Relaxed surfaces of InSe (R3m)

Miller indices refer to the conventional cell with roughly a = 4.0 Å, c = 25.8 Å. A slab's termination, or an adsorbate's site, needn't be the most stable one. Unless it was free, the lattice is the bulk crystal's, which may come from another functional.

A (0001) slab (6 In and 6 Se atoms), relaxed in r2SCAN+rVV10 with the first 4 atoms held:
12
Lattice="4.019 0 0 -2.0095 3.4805 0 0 0 36.4945" pbc="T T F"
Se 0 2.32 15.587
In 2.009 1.16 16.854
In 2.009 1.16 19.64
Se 0 2.32 20.907
Se 0 0 7.168
In 0 2.32 8.437
In 0 2.32 11.222
Se 0 0 12.49
Se 2.009 1.16 24.005
In 0 0 25.271
In 0 0 28.057
Se 2.009 1.16 29.326
